Relaxed surfaces of Ti8C2N3 (C2/m)

Miller indices refer to the conventional cell with roughly a = 10.5 Å, b = 6.1 Å, c = 5.2 Å, beta = 109.9°. A slab's termination, or an adsorbate's site, needn't be the most stable one. Unless it was free, the lattice is the bulk crystal's, which may come from another functional.

A (221) slab (10 C, 15 N and 40 Ti atoms), relaxed in r2SCAN:
65
Lattice="6.0484 0 0 0.0434 11.984 0 0 0 23.3166" pbc="T T F"
N 4.558 1.389 7.324
C 1.532 4.367 7.277
C 1.554 10.429 7.326
N 4.583 10.365 7.316
N 4.558 4.391 7.383
Ti 3.128 2.915 7.517
Ti 5.992 2.913 7.53
Ti 3.037 5.748 7.494
Ti 0.03 5.768 7.519
Ti 0.051 9.037 7.503
Ti 3.061 9.007 7.472
Ti 6.004 11.832 7.542
Ti 3.164 11.834 7.559
Ti 4.549 1.438 9.538
Ti 1.516 4.362 9.507
Ti 4.61 4.355 9.546
N 0.033 5.87 9.533
C 3.062 8.834 9.508
N 0.045 8.87 9.547
Ti 4.58 10.303 9.47
Ti 1.545 1.493 9.573
N 0.022 2.867 9.559
C 3.052 2.917 9.58
Ti 1.501 7.375 9.565
Ti 4.628 7.399 9.582
Ti 1.552 10.289 9.558
C 4.557 1.293 11.633
Ti 0.016 2.752 11.605
Ti 0.039 5.925 11.629
Ti 0.098 8.819 11.622
Ti 3.016 8.808 11.589
N 1.524 1.335 11.655
Ti 3.043 2.755 11.687
Ti 3.066 5.927 11.711
N 1.558 7.344 11.661
C 4.573 7.386 11.683
N 1.563 10.332 11.658
Ti 3.027 11.844 11.694
Ti 0.109 11.855 11.728
Ti 4.503 1.28 13.735
C 0.03 5.762 13.736
Ti 1.537 7.186 13.744
Ti 1.581 1.304 13.752
N 3.048 2.809 13.784
Ti 1.566 4.318 13.809
Ti 4.52 4.324 13.771
N 3.059 5.812 13.758
Ti 4.581 7.241 13.779
Ti 1.573 10.374 13.759
Ti 4.594 10.36 13.846
C 0.063 11.829 13.809
N 3.08 11.793 13.769
Ti 0.045 2.931 15.822
Ti 3.052 2.911 15.798
Ti 3.138 5.767 15.786
Ti 6.002 5.764 15.8
Ti 3.169 8.831 15.775
Ti 6.009 8.83 15.757
Ti 3.074 11.627 15.814
Ti 0.064 11.656 15.845
N 4.573 4.288 15.934
C 1.55 4.312 16.04
N 4.572 7.291 15.993
C 1.572 10.234 15.991
N 4.591 10.298 16.001

A (20-1) slab (6 C, 9 N and 24 Ti atoms), relaxed in r2SCAN with the first 13 atoms held:
39
Lattice="6.0426 0 0 -3.0213 5.976 0 0 0 25.4856" pbc="T T F"
Ti 0 3.093 11.614
Ti 3.021 3.076 11.715
N -1.51 4.51 11.688
N 1.51 4.51 11.688
Ti 3.021 5.944 11.66
Ti 0 5.928 11.761
C 0 0.104 13.787
N 3.021 3.045 13.82
Ti -1.566 4.567 13.769
Ti 1.566 4.567 13.769
C 3.021 0.009 13.853
Ti 1.566 1.523 13.871
Ti 4.476 1.523 13.871
N 1.508 1.474 7.335
N 4.534 1.474 7.335
Ti 3.021 0.095 7.51
Ti 0 2.895 7.5
Ti 3.021 2.855 7.528
Ti 0 0.086 7.556
Ti 1.475 1.509 9.525
Ti 4.567 1.509 9.525
C 0 3.02 9.553
C 3.021 2.951 9.6
Ti -1.567 4.455 9.601
Ti 1.567 4.455 9.601
N 3.021 5.974 9.572
Ti 0 0.203 15.9
N 1.516 1.588 15.948
N 4.527 1.588 15.948
Ti 3.021 3.008 15.906
Ti 3.021 0.134 15.971
Ti 0 3.024 16.044
Ti 1.589 1.643 17.99
Ti 4.453 1.643 17.99
Ti -1.417 4.53 18
Ti 1.417 4.53 18
C 3.021 3.133 18.101
N 3.021 0.097 18.168
C 0 3.043 18.229

A (111) slab (8 C, 12 N and 32 Ti atoms), relaxed in r2SCAN:
52
Lattice="6.0484 0 0 -1.4875 7.8151 0 0 0 26.9102" pbc="T T F"
Ti 1.556 7.381 7.506
Ti 4.564 7.351 7.466
N 1.524 0.856 7.699
C 4.551 0.906 7.735
Ti 0.108 2.207 8.327
Ti 2.952 2.201 8.323
N 1.534 3.701 8.502
Ti 0.101 5.113 9.028
Ti 2.984 5.094 9.016
C 4.562 6.562 9.317
N 1.554 6.557 9.355
Ti 1.532 0.159 9.745
Ti 4.541 0.136 9.807
Ti 1.536 3.176 10.644
Ti 4.569 3.207 10.683
N 3.052 4.562 11.013
C 0.035 4.599 11.055
Ti 4.524 5.987 11.338
Ti 1.602 5.991 11.369
N 3.066 7.44 11.823
Ti -0.032 1.062 12.275
Ti 3.094 1.067 12.297
C 1.536 2.471 12.604
N 4.558 2.502 12.64
Ti 3.046 3.881 12.981
Ti 0.028 3.869 13.052
Ti 0.048 6.891 13.929
Ti 3.065 6.904 13.858
N 0.023 0.455 14.27
C 3.045 0.486 14.306
Ti 1.487 1.891 14.614
Ti 4.613 1.896 14.635
N 0.028 3.333 15.088
Ti 1.491 4.782 15.541
Ti 4.618 4.785 15.572
N 0.042 6.21 15.897
C 3.058 6.174 15.856
Ti 4.573 7.566 16.227
Ti 1.557 7.596 16.266
Ti 0.04 2.821 17.103
Ti 3.049 2.799 17.165
N 1.54 4.216 17.555
C 4.58 4.211 17.594
Ti 0.109 5.679 17.894
Ti 2.992 5.66 17.882
N 1.56 7.072 18.408
Ti 1.629 0.757 18.587
Ti 4.473 0.75 18.583
C 0.03 2.052 19.176
N 3.057 2.101 19.211
Ti 1.538 3.391 19.404
Ti 4.578 3.422 19.444

A (110) slab (4 C, 6 N and 16 Ti atoms), relaxed in r2SCAN:
26
Lattice="5.1746 0 0 -1.7894 5.7777 0 0 0 23.736" pbc="T T F"
Ti -0.01 3.156 7.53
Ti 0.872 0.257 7.576
C 1.68 2.1 7.905
N 0.744 4.969 7.995
Ti 3.356 0.962 8.659
Ti 2.412 3.967 8.664
N 3.347 5.769 9.311
Ti 0.854 1.811 9.948
Ti -0.089 4.757 9.994
N 2.566 0.79 10.588
C 1.633 3.655 10.587
Ti 3.311 2.595 11.213
Ti 2.446 5.491 11.158
Ti 1.863 0.565 12.523
Ti 0.939 3.446 12.578
N 2.609 2.37 13.148
C 1.752 5.283 13.149
Ti 3.474 4.181 13.742
Ti 4.321 1.349 13.788
N 0.038 3.168 14.425
Ti 1.818 2.198 15.077
Ti 0.974 4.971 15.072
N 2.641 3.969 15.741
C 3.495 1.06 15.831
Ti 0.01 0.004 16.206
Ti -0.872 2.903 16.16

A (001) slab (12 C, 18 N and 48 Ti atoms), relaxed in r2SCAN:
78
Lattice="6.0484 0 0 -0.0117 10.4695 0 0 0 29.2904" pbc="T T F"
N 0.004 10.448 7.521
Ti 1.413 9.644 8.548
Ti 0.009 1.616 8.558
Ti 3.033 6.959 8.643
Ti 4.628 9.642 8.556
Ti 3.031 1.753 8.719
Ti 1.543 4.348 8.653
Ti 4.514 4.359 8.656
Ti 0.006 6.961 8.693
C 0.005 3.485 9.709
C 3.027 8.703 9.701
N 1.521 0.849 9.772
C 4.55 0.855 9.814
N 3.036 3.477 9.779
C 1.523 6.099 9.796
N 4.54 6.098 9.752
N 0.006 8.722 9.768
Ti 1.499 2.606 10.907
Ti 1.521 7.898 10.948
Ti 4.538 7.851 10.892
Ti 2.982 10.408 10.939
Ti 4.561 2.659 10.958
Ti 3.078 5.199 10.954
Ti 6.01 5.202 10.96
Ti 0.053 10.428 10.984
N 4.545 4.353 12.218
N 1.523 9.581 12.213
Ti 1.531 0.797 13.483
Ti 4.57 0.852 13.537
Ti 3.094 3.514 13.481
Ti 6.016 3.509 13.46
Ti 4.543 6.035 13.478
Ti 1.539 6.087 13.538
Ti 0.062 8.744 13.483
Ti 2.984 8.739 13.461
C 1.537 2.602 14.585
N 4.558 2.603 14.643
N 0.019 5.222 14.643
N 1.532 7.834 14.647
C 4.555 7.835 14.587
N 3.041 10.453 14.647
C 3.045 5.221 14.703
C 0.014 10.454 14.706
Ti 3.041 1.735 15.754
Ti 0.031 1.79 15.807
Ti 1.489 4.312 15.807
Ti 4.615 4.317 15.83
Ti 0.012 6.969 15.752
Ti 3.056 7.021 15.812
Ti 1.583 9.547 15.83
Ti 4.506 9.542 15.809
N 0.028 3.475 17.077
N 3.054 8.703 17.072
Ti 1.498 2.628 18.307
Ti 0.03 5.158 18.342
Ti 1.589 7.854 18.33
Ti 4.521 7.857 18.336
Ti 3.038 10.397 18.333
Ti 4.618 2.648 18.351
Ti 3.061 5.205 18.398
Ti 0.052 10.45 18.383
N 0.042 1.738 19.518
C 3.061 1.731 19.476
N 1.545 4.334 19.522
C 0.028 6.957 19.494
N 3.059 6.958 19.538
N 4.563 9.579 19.511
C 4.573 4.353 19.59
C 1.546 9.571 19.581
Ti 4.58 0.833 20.572
Ti 1.545 6.095 20.597
Ti 4.566 6.097 20.647
Ti 0.008 8.708 20.637
Ti 3.086 8.697 20.634
Ti 1.553 0.971 20.732
Ti 0.138 3.412 20.742
Ti 2.971 3.414 20.734
N 1.547 2.608 21.769

A (001) slab (6 C, 9 N and 24 Ti atoms), relaxed in r2SCAN with the first 13 atoms held:
39
Lattice="6.0426 0 0 -3.0213 5.2398 0 0 0 28.0418" pbc="T T F"
Ti 1.455 0.925 12.233
Ti 4.588 0.925 12.233
Ti 0 3.462 12.213
Ti 3.021 3.534 12.286
C 3.021 0.031 13.339
N -1.511 2.651 13.397
N 1.511 2.651 13.397
C 0 0.031 13.455
Ti 3.021 1.767 14.507
Ti 0 1.84 14.58
Ti -1.455 4.377 14.56
Ti 1.455 4.377 14.56
N 0 3.534 15.828
Ti 0 1.746 7.409
Ti 3.021 1.771 7.447
Ti -1.53 4.416 7.405
Ti 1.53 4.416 7.405
N 1.506 0.907 8.515
N 4.536 0.907 8.515
C 0 3.521 8.479
C 3.021 3.525 8.554
Ti 3.021 0.029 9.658
Ti 0 0.082 9.711
Ti -1.466 2.625 9.712
Ti 1.466 2.625 9.712
N 0 1.772 10.973
Ti -1.445 2.694 17.102
Ti 1.445 2.694 17.102
Ti 0 5.233 17.061
Ti 0 0.09 17.16
C 3.021 1.799 18.217
N -1.505 4.427 18.267
N 1.505 4.427 18.267
C 0 1.803 18.352
Ti 3.021 3.548 19.31
Ti 1.603 0.888 19.493
Ti 4.44 0.888 19.493
Ti 0 3.669 19.502
N 3.021 0.058 20.517

A (42-1) slab (12 C, 18 N and 48 Ti atoms), relaxed in r2SCAN with the first 35 atoms held:
78
Lattice="6.6963 0 0 -2.5054 11.7192 0 0 0 28.348" pbc="T T F"
C 2.726 5.286 11.71
C 1.558 11.068 11.695
Ti -0.45 10.632 12.131
Ti 1.326 1.853 12.155
Ti 0.753 4.704 12.203
Ti 0.058 7.792 12.218
N 6.061 1.392 12.684
N 5.435 4.322 12.684
N 4.808 7.252 12.684
Ti 4.114 0.853 13.149
Ti 3.42 3.94 13.164
Ti 2.847 6.791 13.213
Ti 2.117 9.731 13.237
C 1.447 3.359 13.658
C 0.11 9.296 13.672
Ti -0.56 2.924 14.093
Ti 5.406 5.864 14.117
Ti 6.644 0.083 14.181
Ti -1.863 8.715 14.166
N 3.445 5.403 14.646
N 2.819 8.333 14.646
N 2.193 11.263 14.646
Ti 1.499 4.863 15.111
Ti 0.804 7.95 15.126
Ti 2.007 2.022 15.199
Ti 0.231 10.802 15.175
C -0.001 1.587 15.634
C -1.169 7.369 15.62
Ti 4.723 1.006 16.128
Ti 4.028 4.093 16.143
Ti 3.52 6.934 16.055
Ti 2.791 9.874 16.079
N 2.708 0.624 16.608
N 2.082 3.554 16.608
N 0.829 9.413 16.608
Ti 0.819 9.359 7.557
C -1.102 8.94 7.863
Ti 3.587 8.489 8.4
Ti 2.795 11.423 8.432
N 1.516 7.974 8.721
N 0.862 10.964 8.731
Ti -0.511 7.674 9.328
Ti -1.067 10.509 9.265
Ti 0.651 1.66 9.441
C 5.354 1.313 9.659
C 4.196 7.013 9.656
Ti 3.382 0.698 10.205
Ti 2.238 6.788 10.234
Ti 2.623 3.72 10.349
Ti 1.49 9.536 10.28
N 1.356 0.31 10.727
N 0.713 3.243 10.7
N -0.529 9.122 10.741
Ti 5.486 2.774 11.245
Ti 4.222 8.572 11.198
Ti 3.531 11.611 11.22
Ti 4.717 5.752 11.285
Ti 0.687 0.265 17.121
Ti 0.098 3.129 17.085
Ti -0.619 6.02 17.127
Ti -1.114 8.869 17.102
C 4.071 5.556 17.557
C 2.902 11.366 17.668
Ti 0.907 10.996 17.918
Ti 2.061 5.095 18.038
Ti 2.631 2.178 18.076
Ti 1.302 7.969 18.086
N 0.701 1.699 18.607
N 0.044 4.636 18.553
N -0.595 7.603 18.632
Ti 5.461 1.242 18.912
Ti 4.109 7.071 18.922
Ti 4.718 4.224 19.031
C 2.742 3.66 19.619
Ti 0.765 3.308 19.849
Ti -0.128 6.117 19.925
N 4.672 5.774 20.389
Ti 2.792 5.327 20.717

A (120) slab (16 C, 24 N and 64 Ti atoms), relaxed in r2SCAN:
104
Lattice="5.1746 0 0 -1.9831 20.605 0 0 0 28.3098" pbc="T T F"
Ti 0.948 2.488 7.551
N 2.539 1.399 7.834
Ti 4.136 0.335 8.163
Ti 0.022 5.289 8.207
C 1.699 4.171 8.344
Ti 3.388 2.947 8.853
Ti 4.266 8.04 8.973
N -0.039 1.787 9.14
N 0.762 6.913 9.117
Ti 1.7 0.648 9.535
Ti 2.429 5.774 9.536
Ti 3.394 10.848 9.621
C -0.093 9.733 9.744
C 1.415 19.958 9.743
Ti 3.106 18.878 10.142
Ti 0.85 3.372 10.242
Ti 1.581 8.455 10.201
Ti 2.489 13.615 10.355
N -1.022 12.486 10.512
N 2.555 2.222 10.614
N 3.357 7.353 10.597
Ti 4.245 1.045 10.895
Ti 0.64 11.352 10.931
Ti 1.613 16.445 10.9
Ti -0.079 6.207 10.994
C 3.303 15.318 11.112
C 1.636 4.997 11.327
Ti -0.196 14.045 11.579
Ti 0.703 19.264 11.633
Ti 3.303 3.82 11.68
Ti 4.251 8.952 11.652
N 2.379 18.088 11.906
N 0.788 7.807 12.027
N 1.577 12.942 11.984
Ti 2.455 6.624 12.331
Ti -1.119 16.951 12.308
Ti 1.838 1.509 12.399
Ti 3.311 11.791 12.398
C 3.514 0.31 12.706
C -0.146 10.581 12.72
Ti 2.479 14.551 13.019
Ti 3.216 19.647 13.029
Ti 1.525 9.4 13.08
Ti 0.913 4.296 13.189
N -0.999 13.406 13.412
N -0.202 18.549 13.404
N 2.592 3.111 13.486
Ti 0.667 12.221 13.716
Ti 1.552 17.426 13.712
Ti 0.063 7.106 13.836
Ti 4.277 1.952 13.862
C 3.242 16.179 14.096
C 1.739 5.919 14.214
Ti 0.704 20.147 14.448
Ti -0.256 14.993 14.474
Ti 3.429 4.673 14.598
Ti -0.86 9.878 14.594
N 2.389 18.988 14.824
N 0.008 3.55 14.906
N 0.805 8.693 14.897
Ti -1.106 17.803 15.121
Ti 3.456 12.699 15.23
Ti 1.765 2.452 15.281
Ti 2.502 7.548 15.291
C 3.45 1.184 15.604
C -0.047 11.518 15.589
Ti 1.67 10.307 15.912
Ti 3.143 20.59 15.911
Ti 0.925 5.148 16.002
Ti 2.526 15.475 15.979
N 3.404 9.157 16.326
N -0.982 14.291 16.283
N 2.602 4.011 16.404
Ti 1.678 18.279 16.63
Ti 4.278 2.835 16.676
Ti 0.002 8.054 16.73
Ti 0.73 13.147 16.658
C 3.345 17.102 16.983
C 1.678 6.781 17.198
Ti -0.115 15.892 17.316
Ti 2.719 0.449 17.415
Ti 3.368 5.654 17.41
Ti -0.834 10.747 17.379
N 1.624 14.745 17.713
N 2.426 19.877 17.696
N 0.828 9.613 17.798
Ti 2.492 8.484 17.955
Ti 3.399 13.644 18.109
Ti -1.044 18.727 18.068
Ti 1.874 3.221 18.168
C 3.566 2.141 18.567
C -0.1 12.366 18.565
Ti 1.587 11.251 18.689
Ti 0.089 0.846 18.775
Ti 2.552 16.325 18.774
N -0.956 15.186 19.193
N -0.154 20.312 19.17
Ti 0.714 14.059 19.337
Ti 1.593 19.152 19.457
C 3.282 17.928 19.966
Ti 2.828 1.159 20.147
Ti -0.215 16.81 20.103
N 4.425 0.095 20.476
Ti -1.141 19.611 20.759

A (10-1) slab (8 C, 12 N and 32 Ti atoms), relaxed in r2SCAN with the first 19 atoms held:
52
Lattice="6.0426 0 0 0 9.978 0 0 0 25.5538" pbc="T T F"
Ti 0 3.676 11.081
Ti 3.021 3.704 11.18
Ti 1.455 8.624 11.239
Ti 4.588 8.624 11.239
C 3.021 7.305 11.768
C 0 7.248 11.869
Ti 1.566 5.929 12.399
Ti 4.476 5.929 12.399
Ti 0 0.871 12.458
Ti 3.021 0.899 12.557
N 3.021 4.575 13.096
N 1.511 9.564 13.096
N 4.532 9.564 13.096
Ti 3.021 8.251 13.635
Ti 0 8.28 13.734
Ti 1.566 3.221 13.793
Ti 4.476 3.221 13.793
C 0 1.902 14.322
C 3.021 1.845 14.423
Ti 0 1.608 7.506
Ti 3.021 1.618 7.539
N 1.512 0.297 7.95
N 4.531 0.297 7.95
Ti 3.021 9.095 8.645
Ti 1.533 3.998 8.697
Ti 4.51 3.998 8.697
Ti 0 9.113 8.736
C 0 2.714 9.221
C 3.021 2.695 9.284
Ti 1.484 1.328 9.887
Ti 4.559 1.328 9.887
Ti 0 6.313 10.013
Ti 3.021 6.341 9.958
N 1.515 5.014 10.489
N 4.527 5.014 10.489
N 0 9.973 10.565
Ti 1.435 0.493 14.962
Ti 4.607 0.493 14.962
Ti 3.021 5.457 14.953
Ti 0 5.548 15.088
N 1.517 4.173 15.633
N 4.526 4.173 15.633
N 0 9.161 15.725
Ti 0 2.913 16.118
Ti 1.417 7.734 16.233
Ti 4.625 7.734 16.233
Ti 3.021 2.929 16.381
C 3.021 6.509 16.877
C 0 6.492 17.074
Ti 1.609 5.125 17.442
Ti 4.433 5.125 17.442
N 3.021 3.926 18.042
